Relaxed point defects in AlN (P63mc)

Each is one defect in a periodic cell, named by the atoms that it adds and removes. Nearby atoms may have rearranged, and its site needn't be the most stable one. Unless it was free, the lattice is the bulk crystal's, which may come from another functional.

One interstitial Al atom (Al33N32, charge +3), loosely relaxed in r2SCAN:
65
Lattice="7.7672 2.6906 -4.9787 -1.5534 8.0719 -4.9787 7.7672 2.6906 4.9787" pbc="T T T"
N 4.739 9.917 -8.134
N 7.676 9.918 -8.135
Al 6.205 8.861 -7.361
N 4.713 6.26 -5.562
N 7.764 6.418 -5.622
N 3.116 8.97 -5.577
N 9.288 8.988 -5.593
N 10.751 11.593 -5.622
N 6.192 8.993 -5.516
Al 7.771 4.706 -5.183
Al 12.238 12.442 -5.185
Al 3.167 7.161 -4.999
Al 9.336 7.213 -4.991
Al 10.85 9.834 -4.99
Al 4.668 4.48 -4.949
Al 6.201 7.205 -4.939
Al 4.639 9.878 -4.929
Al 7.761 9.869 -4.939
Al 7.761 2.694 -4.053
N 7.762 4.391 -3.156
N 1.546 4.508 -3.112
N 4.636 4.499 -3.062
N 10.877 4.494 -3.089
N 9.327 7.143 -3.099
N 3.084 7.17 -3.112
N 10.905 9.876 -3.099
N 13.975 9.858 -3.09
N 6.215 7.169 -3.046
N 12.44 7.168 -3.049
N 4.653 9.855 -3.017
N 7.789 9.854 -3.028
Al 3.083 3.604 -2.481
Al 1.544 6.284 -2.514
Al 4.635 6.29 -2.481
Al 7.775 6.273 -2.495
Al 10.893 6.276 -2.483
Al 3.072 8.941 -2.539
Al 9.378 8.936 -2.547
Al 6.225 8.967 -2.489
Al 12.439 8.954 -2.482
Al 10.884 11.656 -2.496
Al 6.11 3.649 -2.379
Al 9.409 3.647 -2.383
N 9.448 8.896 -0.659
N 3.092 3.589 -0.588
N 10.916 6.243 -0.584
N 4.652 6.291 -0.588
N 7.771 6.271 -0.599
N 1.486 0.853 -0.526
N 6.197 3.598 -0.534
N 9.29 3.595 -0.537
N 14.067 6.228 -0.516
N 6.218 9.05 -0.527
Al 7.964 9.753 -0.205
Al 3.109 1.803 0.005
Al 4.634 4.5 0.033
Al 7.746 4.497 0.049
Al 10.843 4.481 0.04
Al 9.363 7.131 -0.021
Al 6.207 7.169 0.004
N 10.881 4.487 1.934
N 7.773 4.497 1.961
Al 7.774 6.322 2.44
Al 6.22 3.585 2.493
Al 9.328 3.581 2.489

One interstitial Al atom (Al33N32, charge +2, atomic moments summing to 0.5 μB), loosely relaxed in r2SCAN:
65
Lattice="7.7672 2.6906 -4.9787 -1.5534 8.0719 -4.9787 7.7672 2.6906 4.9787" pbc="T T T"
N 4.74 9.915 -8.138
N 7.681 9.915 -8.143
Al 6.205 8.87 -7.353
N 4.71 6.258 -5.557
N 7.762 6.437 -5.635
N 3.112 8.973 -5.575
N 9.288 8.988 -5.594
N 10.734 11.586 -5.634
N 6.191 8.989 -5.501
Al 7.774 4.719 -5.192
Al 12.229 12.434 -5.193
Al 3.167 7.163 -4.999
Al 9.337 7.213 -4.987
Al 10.85 9.834 -4.987
Al 4.678 4.475 -4.944
Al 6.2 7.2 -4.934
Al 4.639 9.879 -4.932
Al 7.761 9.87 -4.941
Al 7.764 2.692 -4.054
N 7.764 4.391 -3.159
N 1.558 4.507 -3.112
N 4.643 4.495 -3.054
N 10.876 4.492 -3.092
N 9.327 7.145 -3.097
N 3.09 7.161 -3.112
N 10.904 9.876 -3.097
N 13.975 9.86 -3.092
N 6.22 7.165 -3.041
N 12.436 7.17 -3.042
N 4.65 9.856 -3.019
N 7.786 9.856 -3.028
Al 3.089 3.599 -2.478
Al 1.535 6.289 -2.518
Al 4.642 6.288 -2.478
Al 7.779 6.261 -2.5
Al 10.887 6.274 -2.479
Al 3.068 8.936 -2.545
Al 9.377 8.937 -2.549
Al 6.22 8.965 -2.491
Al 12.438 8.96 -2.479
Al 10.895 11.658 -2.499
Al 6.124 3.64 -2.372
Al 9.402 3.645 -2.374
N 9.458 8.891 -0.664
N 3.092 3.592 -0.587
N 10.917 6.246 -0.579
N 4.65 6.29 -0.587
N 7.766 6.272 -0.597
N 1.485 0.854 -0.536
N 6.19 3.602 -0.523
N 9.292 3.598 -0.522
N 14.067 6.229 -0.522
N 6.217 9.051 -0.536
Al 7.969 9.75 -0.214
Al 3.099 1.802 0.002
Al 4.629 4.503 0.04
Al 7.745 4.497 0.046
Al 10.846 4.484 0.045
Al 9.361 7.13 -0.021
Al 6.203 7.179 0.001
N 10.886 4.484 1.938
N 7.77 4.499 1.959
Al 7.777 6.329 2.434
Al 6.216 3.587 2.495
Al 9.328 3.585 2.488

N in place of one Al atom (Al31N33, charge +2), loosely relaxed in r2SCAN:
64
Lattice="7.7672 2.6906 -4.9787 -1.5534 8.0719 -4.9787 7.7672 2.6906 4.9787" pbc="T T T"
N 4.659 9.85 -8.055
N 7.75 9.861 -8.064
Al 6.215 8.945 -7.458
N 4.627 6.3 -5.581
N 6.22 8.916 -5.559
N 9.29 8.932 -5.564
N 3.045 8.988 -5.566
N 10.893 11.709 -5.565
N 7.766 5.967 -5.48
N 7.764 4.492 -4.969
Al 4.678 4.557 -4.955
Al 6.162 7.13 -4.954
Al 3.073 7.198 -4.965
Al 4.649 9.866 -4.995
Al 7.754 9.87 -4.985
Al 10.868 9.873 -4.983
Al 9.367 7.146 -4.949
Al 12.478 12.536 -4.949
N 7.765 4.491 -3.406
N 1.53 4.473 -3.072
N 4.656 4.5 -3.086
N 10.872 4.508 -3.085
N 3.092 7.187 -3.063
N 6.201 7.177 -3.086
N 9.337 7.19 -3.076
N 12.46 7.17 -3.066
N 14.004 9.844 -3.066
N 4.661 9.897 -3.072
N 7.753 9.901 -3.065
N 10.867 9.873 -3.086
Al 6.183 3.568 -2.564
Al 9.353 3.572 -2.56
Al 7.771 6.322 -2.563
Al 3.103 3.595 -2.501
Al 1.542 6.271 -2.49
Al 4.646 6.29 -2.473
Al 10.898 6.295 -2.479
Al 3.109 8.988 -2.49
Al 6.208 8.974 -2.501
Al 9.312 8.997 -2.492
Al 12.419 8.977 -2.505
Al 10.849 11.657 -2.493
N 6.243 3.59 -0.668
N 9.314 3.594 -0.662
N 7.782 6.257 -0.666
N 3.124 3.607 -0.602
N 4.659 6.281 -0.581
N 10.926 6.304 -0.579
N 6.209 8.95 -0.602
N 9.276 9.018 -0.586
N 1.277 1.06 -0.505
N 14.252 6.439 -0.503
Al 7.777 4.482 -0.052
Al 3.081 1.863 0.023
Al 4.688 4.49 -0.012
Al 10.867 4.498 -0.007
Al 6.224 7.154 -0.012
Al 9.318 7.19 -0.017
Al 7.697 9.858 0.024
N 7.766 4.489 1.825
N 10.841 4.484 1.913
Al 6.268 3.62 2.457
Al 9.266 3.623 2.458
Al 7.769 6.22 2.456

N in place of one Al atom (Al31N33, charge -2), loosely relaxed in r2SCAN:
64
Lattice="7.7672 2.6906 -4.9787 -1.5534 8.0719 -4.9787 7.7672 2.6906 4.9787" pbc="T T T"
N 4.65 9.855 -8.063
N 7.76 9.86 -8.058
Al 3.092 8.975 -7.457
Al 6.201 8.971 -7.477
N 4.621 6.27 -5.569
N 7.75 6.356 -5.616
N 6.211 8.944 -5.583
N 9.33 8.92 -5.561
N 3.122 8.972 -5.561
N 10.86 11.601 -5.574
Al 3.073 7.183 -4.98
Al 6.167 7.153 -4.98
Al 7.777 9.825 -4.993
Al 10.858 9.836 -4.975
Al 4.657 9.859 -4.986
Al 12.403 12.578 -4.999
N 8.295 5.174 -4.888
Al 9.333 7.074 -4.931
N 1.535 4.469 -3.072
N 4.641 4.488 -3.089
N 10.878 4.488 -3.073
N 3.094 7.165 -3.078
N 6.209 7.17 -3.086
N 12.41 7.184 -3.103
N 4.662 9.842 -3.102
N 7.756 9.838 -3.111
N 10.86 9.867 -3.071
N 13.958 9.863 -3.075
N 9.321 7.199 -3.042
N 7.764 4.519 -2.797
Al 3.104 3.579 -2.504
Al 6.216 3.596 -2.536
Al 9.31 3.597 -2.497
Al 1.542 6.259 -2.476
Al 4.655 6.267 -2.497
Al 7.772 6.288 -2.454
Al 10.872 6.278 -2.473
Al 3.107 8.967 -2.488
Al 6.208 8.97 -2.495
Al 9.304 8.981 -2.469
Al 12.407 8.957 -2.485
N 1.772 0.769 -0.728
N 13.766 6.162 -0.664
N 9.342 3.546 -0.579
N 3.139 3.595 -0.619
N 6.19 3.562 -0.6
N 4.659 6.273 -0.596
N 10.816 6.27 -0.586
N 9.308 8.947 -0.573
N 6.198 8.96 -0.595
N 7.742 6.311 -0.545
Al 7.76 4.469 -0.079
Al 3.054 1.81 -0.005
Al 4.667 4.475 -0.011
Al 10.883 4.471 -0.021
Al 12.42 7.141 -0.018
Al 6.191 7.185 0.006
Al 9.3 7.172 0.012
Al 7.744 9.889 -0.013
N 7.754 4.46 1.85
N 10.882 4.492 1.861
Al 7.742 6.231 2.441
Al 6.206 3.574 2.53
Al 9.317 3.576 2.46

N in place of one Al atom (Al31N33, charge -4), relaxed in r2SCAN:
64
Lattice="7.7672 2.6906 -4.9787 -1.5534 8.0719 -4.9787 7.7672 2.6906 4.9787" pbc="T T T"
N 4.657 9.839 -8.051
N 7.772 9.818 -8.045
Al 6.214 8.926 -7.448
Al 3.106 8.963 -7.439
N 7.749 6.641 -5.982
N 4.662 6.262 -5.562
N 10.894 11.595 -5.556
N 3.13 8.943 -5.547
N 9.347 8.922 -5.536
N 6.196 8.963 -5.544
Al 0.005 7.187 -4.987
Al 3.106 7.156 -4.968
Al 4.654 9.843 -4.95
Al 7.783 9.81 -4.963
Al 10.865 9.828 -4.955
Al 12.436 12.58 -4.987
Al 6.278 7.079 -4.933
Al 9.236 7.056 -4.934
N 7.748 5.848 -4.643
N 1.596 4.477 -3.169
N 13.922 9.872 -3.175
N 4.653 4.471 -3.077
N 10.886 4.468 -3.073
N 3.08 7.152 -3.065
N 12.424 7.181 -3.086
N 4.65 9.845 -3.078
N 7.766 9.821 -3.083
N 10.877 9.87 -3.057
N 6.114 7.226 -2.998
N 9.408 7.22 -3.004
Al 7.764 6.227 -2.771
Al 9.344 3.543 -2.458
Al 3.087 3.573 -2.495
Al 6.198 3.555 -2.464
Al 1.54 6.211 -2.46
Al 4.638 6.26 -2.477
Al 10.899 6.267 -2.463
Al 3.116 8.953 -2.471
Al 6.2 8.982 -2.468
Al 9.326 8.973 -2.455
Al 12.441 8.96 -2.483
N 7.774 4.416 -2.428
N 1.735 0.759 -0.687
N 13.807 6.15 -0.683
N 6.096 3.516 -0.556
N 3.073 3.559 -0.596
N 4.632 6.24 -0.59
N 10.871 6.242 -0.583
N 7.756 6.341 -0.57
N 9.344 8.948 -0.576
N 6.212 8.979 -0.586
N 9.438 3.498 -0.55
Al 7.767 4.456 -0.345
Al 6.199 7.177 -0.072
Al 9.323 7.157 -0.066
Al 3.058 1.754 -0.014
Al 4.616 4.451 0.016
Al 10.912 4.456 0.013
Al 12.478 7.137 -0.013
N 7.771 4.421 1.739
N 10.897 4.48 1.895
Al 7.76 6.22 2.233
Al 6.244 3.589 2.501
Al 9.296 3.578 2.496

N in place of one Al atom (Al31N33, charge -6), loosely relaxed in r2SCAN:
64
Lattice="7.7672 2.6906 -4.9787 -1.5534 8.0719 -4.9787 7.7672 2.6906 4.9787" pbc="T T T"
N 7.773 9.806 -8.055
N 4.683 9.789 -8.037
Al 3.102 8.956 -7.372
Al 6.321 8.797 -7.281
N 7.626 7.733 -6.07
N 0.34 8.528 -5.829
N 10.907 11.638 -5.581
N 4.671 6.267 -5.549
N 3.078 8.937 -5.532
N 9.537 9.057 -5.517
N 5.932 9.199 -5.451
N 8.527 5.539 -5.43
Al 9.227 7.185 -5.063
Al 7.756 9.636 -5.074
Al 3.055 7.184 -4.976
Al 6.162 7.349 -5.014
Al 12.464 12.569 -4.963
Al 10.978 9.907 -4.929
Al 4.438 9.954 -4.898
N 7.746 9.733 -3.175
N 1.623 4.399 -3.1
N 4.673 4.454 -3.087
N 10.766 4.466 -3.099
N 3.072 7.126 -3.075
N 6.205 7.143 -3.12
N 9.312 7.181 -3.088
N 12.398 7.162 -3.058
N 13.927 9.76 -3.116
N 4.584 9.849 -3.02
N 10.876 9.854 -3.028
N 7.757 4.406 -2.679
Al 7.784 6.199 -2.558
Al 3.136 3.543 -2.457
Al 6.224 3.52 -2.465
Al 4.648 6.244 -2.511
Al 10.837 6.25 -2.509
Al 3.025 8.94 -2.514
Al 6.184 8.95 -2.519
Al 12.427 8.941 -2.462
Al 9.297 8.95 -2.467
Al 9.283 3.509 -2.439
Al 1.483 6.14 -2.378
Al 0.148 3.465 -2.131
N 3.2 3.661 -0.602
N 10.868 6.211 -0.612
N 13.828 6.165 -0.621
N 4.707 6.29 -0.615
N 7.785 6.267 -0.598
N 9.377 8.81 -0.571
N 6.217 8.893 -0.606
N 9.382 3.472 -0.535
N 6.125 3.617 -0.545
Al 2.393 1.984 -0.051
Al 7.769 4.422 -0.106
Al 10.905 4.421 -0.004
Al 4.65 4.522 0.029
Al 6.255 7.123 0.025
Al 9.339 7.071 0.03
Al 12.46 7.129 -0.006
Al 7.804 9.739 0.005
N 7.766 4.422 1.847
N 10.905 4.46 1.866
Al 9.318 3.487 2.425
Al 6.231 3.581 2.566

N in place of one Al atom (Al31N33, charge +1, atomic moments summing to 0.7 μB), loosely relaxed in r2SCAN:
64
Lattice="7.7672 2.6906 -4.9787 -1.5534 8.0719 -4.9787 7.7672 2.6906 4.9787" pbc="T T T"
N 4.666 9.845 -8.074
N 7.752 9.877 -8.055
Al 6.215 8.949 -7.466
N 4.639 6.273 -5.584
N 6.239 8.895 -5.567
N 9.29 8.936 -5.566
N 3.071 8.98 -5.583
N 10.835 11.633 -5.573
N 7.878 6.016 -5.433
Al 6.19 7.099 -4.952
Al 3.09 7.188 -4.977
Al 4.669 9.857 -5.026
Al 7.754 9.868 -4.978
Al 10.859 9.853 -4.981
Al 12.393 12.54 -4.998
N 8.033 4.645 -4.862
Al -0.088 7.212 -4.948
Al 9.399 7.175 -4.94
N 7.877 4.555 -3.379
N 1.522 4.473 -3.059
N 4.659 4.501 -3.103
N 10.898 4.513 -3.076
N 3.095 7.171 -3.079
N 6.216 7.175 -3.083
N 9.341 7.218 -3.066
N 12.431 7.18 -3.12
N 14.009 9.841 -3.055
N 4.656 9.858 -3.128
N 7.753 9.914 -3.052
N 10.87 9.874 -3.082
Al 6.217 3.583 -2.631
Al 3.112 3.6 -2.507
Al 9.378 3.587 -2.529
Al 1.541 6.274 -2.492
Al 4.654 6.284 -2.491
Al 7.79 6.339 -2.528
Al 10.892 6.304 -2.474
Al 3.117 8.969 -2.492
Al 6.199 8.981 -2.504
Al 9.312 9.013 -2.477
Al 12.422 8.962 -2.507
Al 10.858 11.665 -2.506
N 6.259 3.59 -0.703
N 3.144 3.617 -0.61
N 9.298 3.591 -0.639
N 13.826 6.189 -0.642
N 4.661 6.291 -0.596
N 7.759 6.266 -0.637
N 10.826 6.3 -0.581
N 6.192 8.969 -0.6
N 9.261 9.037 -0.575
N 1.381 1.127 -0.459
Al 3.145 1.875 0.029
Al 4.706 4.495 -0.04
Al 7.763 4.483 -0.023
Al 10.852 4.495 -0.012
Al 6.214 7.173 -0.004
Al 9.284 7.202 0
Al 12.407 7.17 -0.021
N 7.729 4.47 1.867
N 10.839 4.488 1.91
Al 6.189 3.57 2.498
Al 9.259 3.642 2.49
Al 7.772 6.207 2.494

N in place of one Al atom (Al31N33, charge -1, atomic moments summing to 0.7 μB), loosely relaxed in r2SCAN:
64
Lattice="7.7672 2.6906 -4.9787 -1.5534 8.0719 -4.9787 7.7672 2.6906 4.9787" pbc="T T T"
N 4.649 9.848 -8.065
N 7.758 9.852 -8.055
Al 6.199 8.97 -7.479
N 4.623 6.265 -5.569
N 7.742 6.285 -5.613
N 6.218 8.937 -5.58
N 9.323 8.928 -5.567
N 3.125 8.963 -5.569
N 10.863 11.613 -5.573
Al 3.071 7.176 -4.979
Al 6.113 7.181 -4.957
Al 7.772 9.837 -4.983
Al 4.657 9.858 -4.985
Al 10.866 9.852 -4.976
Al 12.41 12.589 -4.998
N 8.277 5.305 -4.924
Al 9.404 7.166 -4.923
N 1.536 4.467 -3.063
N 4.637 4.483 -3.086
N 10.877 4.481 -3.08
N 3.095 7.162 -3.079
N 6.212 7.162 -3.086
N 9.316 7.189 -3.053
N 12.41 7.176 -3.102
N 4.663 9.842 -3.102
N 7.755 9.838 -3.102
N 10.858 9.858 -3.075
N 13.954 9.858 -3.07
N 7.758 4.504 -2.805
Al 3.106 3.571 -2.502
Al 6.206 3.583 -2.531
Al 9.313 3.587 -2.5
Al 1.542 6.265 -2.488
Al 4.65 6.26 -2.492
Al 10.876 6.267 -2.472
Al 12.402 8.948 -2.487
Al 3.11 8.965 -2.486
Al 6.205 8.968 -2.487
Al 9.302 8.979 -2.464
Al 10.862 11.658 -2.488
Al 7.767 6.278 -2.44
N 1.737 0.791 -0.7
N 13.816 6.193 -0.65
N 9.344 3.545 -0.584
N 3.127 3.584 -0.608
N 6.189 3.556 -0.604
N 4.654 6.268 -0.594
N 10.822 6.271 -0.585
N 6.196 8.958 -0.593
N 9.302 8.951 -0.572
N 7.742 6.305 -0.534
Al 7.762 4.456 -0.083
Al 3.093 1.785 -0.007
Al 4.673 4.47 -0.008
Al 10.882 4.472 -0.016
Al 12.429 7.135 -0.015
Al 6.183 7.186 0.004
Al 9.306 7.174 0.01
Al 7.733 9.886 -0.003
N 7.756 4.452 1.846
N 10.877 4.486 1.87
Al 7.74 6.228 2.348
Al 6.205 3.57 2.53
Al 9.316 3.573 2.467

N in place of one Al atom (Al31N33, charge -3, atomic moments summing to 0.7 μB), loosely relaxed in r2SCAN:
64
Lattice="7.7672 2.6906 -4.9787 -1.5534 8.0719 -4.9787 7.7672 2.6906 4.9787" pbc="T T T"
N 4.642 9.838 -8.069
N 7.774 9.823 -8.061
Al 6.202 8.964 -7.484
Al 3.095 8.961 -7.446
N 7.623 6.485 -5.751
N 4.598 6.265 -5.576
N 9.339 8.911 -5.567
N 3.115 8.95 -5.552
N 6.183 8.994 -5.587
N 10.886 11.608 -5.572
Al 3.062 7.168 -4.971
Al 6.107 7.203 -4.997
Al 7.78 9.813 -4.971
Al 10.866 9.843 -4.976
Al 4.632 9.859 -4.954
Al 12.426 12.59 -5.004
Al 9.373 7.11 -4.934
N 8.111 5.758 -4.625
N 1.566 4.46 -3.118
N 4.658 4.476 -3.088
N 10.879 4.477 -3.078
N 3.09 7.157 -3.07
N 6.165 7.181 -3.107
N 12.42 7.179 -3.084
N 4.662 9.836 -3.078
N 7.758 9.814 -3.097
N 10.863 9.868 -3.075
N 13.954 9.862 -3.106
N 9.394 7.227 -3.02
Al 7.78 6.183 -2.718
Al 6.191 3.545 -2.464
Al 9.353 3.535 -2.454
Al 3.107 3.571 -2.51
Al 1.547 6.227 -2.49
Al 4.656 6.258 -2.494
Al 10.89 6.268 -2.459
Al 3.111 8.962 -2.483
Al 6.21 8.952 -2.481
Al 12.416 8.956 -2.493
N 7.775 4.378 -2.431
Al 9.313 8.978 -2.45
N 1.725 0.76 -0.704
N 13.823 6.19 -0.662
N 3.125 3.576 -0.624
N 10.849 6.247 -0.577
N 4.651 6.259 -0.597
N 7.747 6.337 -0.61
N 9.319 8.937 -0.569
N 6.202 8.958 -0.592
N 6.107 3.525 -0.549
N 9.434 3.497 -0.542
Al 7.767 4.455 -0.336
Al 3.031 1.774 -0.019
Al 4.645 4.466 0.014
Al 10.907 4.457 0.011
Al 9.298 7.149 -0.04
Al 12.446 7.138 -0.02
Al 6.214 7.17 -0.029
Al 7.758 9.881 -0.022
N 7.771 4.448 1.776
N 10.894 4.482 1.888
Al 7.764 6.217 2.359
Al 6.245 3.59 2.509
Al 9.3 3.572 2.48

N in place of one Al atom (Al31N33, charge -5, atomic moments summing to 0.7 μB), relaxed in r2SCAN:
64
Lattice="7.7672 2.6906 -4.9787 -1.5534 8.0719 -4.9787 7.7672 2.6906 4.9787" pbc="T T T"
N 4.65 9.833 -8.05
N 7.735 9.796 -8
Al 6.185 8.91 -7.399
N 7.552 6.815 -5.571
N 0.349 8.538 -5.635
N 3.085 9.003 -5.566
N 10.877 11.602 -5.595
N 4.557 6.302 -5.517
N 9.349 8.964 -5.547
N 6.078 9.096 -5.531
Al 9.268 6.997 -5.044
Al 2.989 7.201 -4.984
Al 7.747 9.81 -4.979
Al 10.861 9.84 -4.956
Al 4.566 9.949 -4.956
Al 12.404 12.574 -4.972
Al 6.049 7.295 -4.908
N 1.553 4.479 -3.099
N 4.59 4.462 -3.057
N 10.834 4.479 -3.11
N 9.289 7.148 -3.093
N 3.047 7.165 -3.079
N 7.727 9.837 -3.099
N 13.947 9.836 -3.064
N 4.607 9.859 -3.067
N 6.119 7.195 -3.021
N 12.433 7.207 -3.009
N 10.852 9.839 -3.048
N 7.739 4.465 -2.847
Al 6.193 3.593 -2.518
Al 9.271 3.574 -2.524
Al 4.601 6.245 -2.465
Al 7.723 6.243 -2.546
Al 10.851 6.274 -2.528
Al 9.265 8.938 -2.494
Al 3.057 8.963 -2.503
Al 6.179 8.989 -2.466
Al 10.858 11.647 -2.478
Al 1.522 6.215 -2.439
Al 12.427 8.974 -2.425
Al 2.999 3.473 -2.333
Al 0.121 3.421 -2.23
N 1.559 2.559 -1.247
N 9.354 3.537 -0.6
N 6.189 3.618 -0.591
N 10.834 6.238 -0.625
N 13.797 6.182 -0.607
N 4.673 6.327 -0.571
N 7.742 6.29 -0.592
N 9.308 8.846 -0.592
N 6.173 8.931 -0.569
N 3.32 3.778 -0.446
Al 2.94 1.885 -0.109
Al 7.775 4.459 -0.082
Al 10.891 4.449 -0.037
Al 9.311 7.099 0.023
Al 12.401 7.148 0.018
Al 6.217 7.164 0.046
Al 4.774 4.587 0.093
Al 7.739 9.699 0.074
N 7.695 4.413 1.808
N 10.945 4.436 1.799
Al 6.208 3.586 2.573
Al 9.321 3.682 2.59

Al in place of one N atom (Al33N31, charge +2), loosely relaxed in r2SCAN:
64
Lattice="7.7672 2.6906 -4.9787 -1.5534 8.0719 -4.9787 7.7672 2.6906 4.9787" pbc="T T T"
N 7.842 9.805 -8.047
N 4.748 10.101 -8.038
Al 3.139 8.996 -7.469
Al 6.248 9.024 -7.439
N 7.773 6.34 -5.643
N 3.168 8.99 -5.582
N 6.217 8.982 -5.559
N 9.354 8.955 -5.561
N 4.677 6.293 -5.534
N 10.902 11.672 -5.548
Al 0.056 7.176 -4.984
Al 3.118 7.188 -4.977
Al 6.22 7.182 -4.961
Al 9.308 7.166 -4.95
Al 7.79 9.836 -5.014
Al 10.877 9.875 -4.963
Al 12.451 12.538 -5.016
Al 4.635 4.524 -4.932
Al 4.685 9.833 -4.893
Al 7.352 3.801 -3.664
N 1.524 4.5 -3.113
N 10.968 4.492 -3.082
N 9.264 7.1 -3.052
N 3.111 7.208 -3.078
N 6.191 7.195 -3.067
N 7.797 9.807 -3.136
N 10.879 9.894 -3.069
N 13.914 9.937 -3.086
N 4.454 4.532 -3.049
N 12.387 7.215 -2.979
N 4.698 9.866 -3.001
Al -0.046 3.751 -2.578
Al 9.507 3.518 -2.502
Al 2.992 3.581 -2.48
Al 1.617 6.253 -2.479
Al 4.635 6.308 -2.477
Al 10.845 6.263 -2.459
Al 9.333 8.932 -2.49
Al 3.155 8.961 -2.466
Al 6.258 8.969 -2.472
Al 7.659 6.227 -2.426
Al 12.412 9.012 -2.432
Al 5.773 3.692 -2.098
Al 0.196 1.85 -0.915
N 1.724 0.841 -0.764
N 3.102 3.587 -0.571
N 9.324 3.597 -0.583
N 4.658 6.284 -0.571
N 10.894 6.28 -0.587
N 6.249 8.988 -0.573
N 9.354 8.959 -0.605
N 7.757 6.263 -0.523
N 14.091 6.343 -0.475
N 6.145 3.598 -0.312
Al 3.158 1.792 -0.004
Al 7.772 4.487 0.046
Al 10.907 4.511 -0.018
Al 6.193 7.197 0.005
Al 9.339 7.183 -0.018
Al 4.569 4.548 0.141
N 10.936 4.509 1.856
N 7.804 4.502 2.071
Al 9.491 3.486 2.349
Al 6.153 3.576 2.437

Al in place of one N atom (Al33N31, charge +4), loosely relaxed in r2SCAN:
64
Lattice="7.7672 2.6906 -4.9787 -1.5534 8.0719 -4.9787 7.7672 2.6906 4.9787" pbc="T T T"
N 7.763 9.926 -8.067
N 4.646 10.008 -8.024
Al 6.228 9.033 -7.436
Al 7.898 4.558 -5.694
N 3.206 9.129 -5.68
N 7.84 6.363 -5.638
N 6.264 8.981 -5.55
N 9.37 8.976 -5.61
N 4.706 6.325 -5.547
N 10.89 11.668 -5.546
Al 0.044 7.201 -4.987
Al 3.149 7.229 -5.009
Al 6.278 7.194 -4.975
Al 9.396 7.198 -5.025
Al 7.823 9.857 -4.996
Al 10.9 9.858 -5.02
Al 12.456 12.505 -5.033
Al 4.798 9.824 -4.819
Al 6.594 3.815 -3.421
N 1.525 4.576 -3.155
N 4.761 4.414 -3.052
N 10.906 4.501 -3.081
N 9.363 7.135 -3.119
N 3.154 7.196 -3.111
N 6.265 7.153 -3.082
N 10.907 9.8 -3.124
N 7.816 9.85 -3.107
N 13.96 9.942 -3.091
N 12.446 7.201 -2.97
N 4.705 9.843 -2.968
Al -0.009 3.731 -2.559
Al 2.987 3.659 -2.648
Al 10.883 11.53 -2.637
Al 1.576 6.346 -2.52
Al 4.708 6.286 -2.478
Al 7.805 6.315 -2.472
Al 10.892 6.281 -2.46
Al 9.351 8.943 -2.515
Al 3.131 8.953 -2.46
Al 6.289 8.951 -2.461
Al 12.467 9.006 -2.45
Al 9.39 3.593 -2.449
Al 5.069 2.939 -1.67
N 3.29 3.589 -0.707
N 1.663 0.9 -0.649
N 9.328 3.613 -0.56
N 4.699 6.31 -0.59
N 7.787 6.27 -0.581
N 10.884 6.3 -0.569
N 6.265 8.992 -0.576
N 9.368 9.019 -0.624
N 6.197 3.577 -0.374
N 14.057 6.327 -0.441
Al 9.326 7.231 -0.057
Al 12.39 7.236 -0.051
Al 3.138 1.807 0.014
Al 7.78 4.495 0.037
Al 10.901 4.51 -0.024
Al 6.236 7.21 -0.006
Al 4.696 4.622 0.157
N 10.952 4.528 1.882
N 7.806 4.515 2.075
Al 9.442 3.542 2.425
Al 6.204 3.565 2.456

Al in place of one N atom (Al33N31, charge +6), loosely relaxed in r2SCAN:
64
Lattice="7.7672 2.6906 -4.9787 -1.5534 8.0719 -4.9787 7.7672 2.6906 4.9787" pbc="T T T"
N 7.768 9.924 -8.072
N 4.642 9.968 -8.032
Al 6.238 9.028 -7.429
N 3.202 9.14 -5.671
N 7.836 6.335 -5.621
N 4.701 6.359 -5.56
N 6.275 8.978 -5.551
N 9.37 8.97 -5.615
N 10.876 11.659 -5.564
Al 12.467 12.44 -5.107
Al 0.049 7.203 -4.997
Al 3.148 7.243 -5.004
Al 6.282 7.189 -4.99
Al 9.39 7.194 -5.03
Al 7.829 9.828 -4.971
Al 10.896 9.854 -5.023
Al 4.816 9.807 -4.823
Al 6.266 3.631 -3.563
N 4.716 4.427 -3.059
N 10.936 4.505 -3.081
N 1.521 4.57 -3.15
N 3.156 7.198 -3.111
N 6.256 7.157 -3.092
N 9.38 7.16 -3.124
N 7.831 9.846 -3.098
N 10.921 9.814 -3.135
N 13.966 9.949 -3.089
N 12.433 7.216 -2.957
N 4.716 9.844 -2.972
Al 2.969 3.649 -2.63
Al -0.013 3.743 -2.552
Al 10.882 11.527 -2.626
Al 1.603 6.314 -2.518
Al 4.702 6.291 -2.474
Al 10.889 6.281 -2.458
Al 3.17 8.948 -2.47
Al 6.292 8.982 -2.47
Al 9.389 8.98 -2.51
Al 12.47 9.028 -2.458
Al 7.819 6.63 -2.367
Al 9.676 3.441 -2.324
Al 5.013 2.903 -1.564
Al 0.112 1.851 -0.821
N 3.287 3.586 -0.694
N 1.641 0.902 -0.639
N 4.7 6.315 -0.595
N 7.792 6.272 -0.574
N 10.866 6.297 -0.578
N 6.29 8.974 -0.593
N 9.375 9.022 -0.622
N 9.344 3.609 -0.534
N 14.042 6.322 -0.432
N 6.202 3.584 -0.345
Al 12.334 7.285 -0.133
Al 3.115 1.801 0.02
Al 7.792 4.496 0.042
Al 10.925 4.529 0.006
Al 6.222 7.208 0.014
Al 9.342 7.244 -0.034
Al 4.68 4.646 0.168
N 10.964 4.533 1.898
N 7.812 4.517 2.079
Al 9.46 3.536 2.426
Al 6.196 3.573 2.352
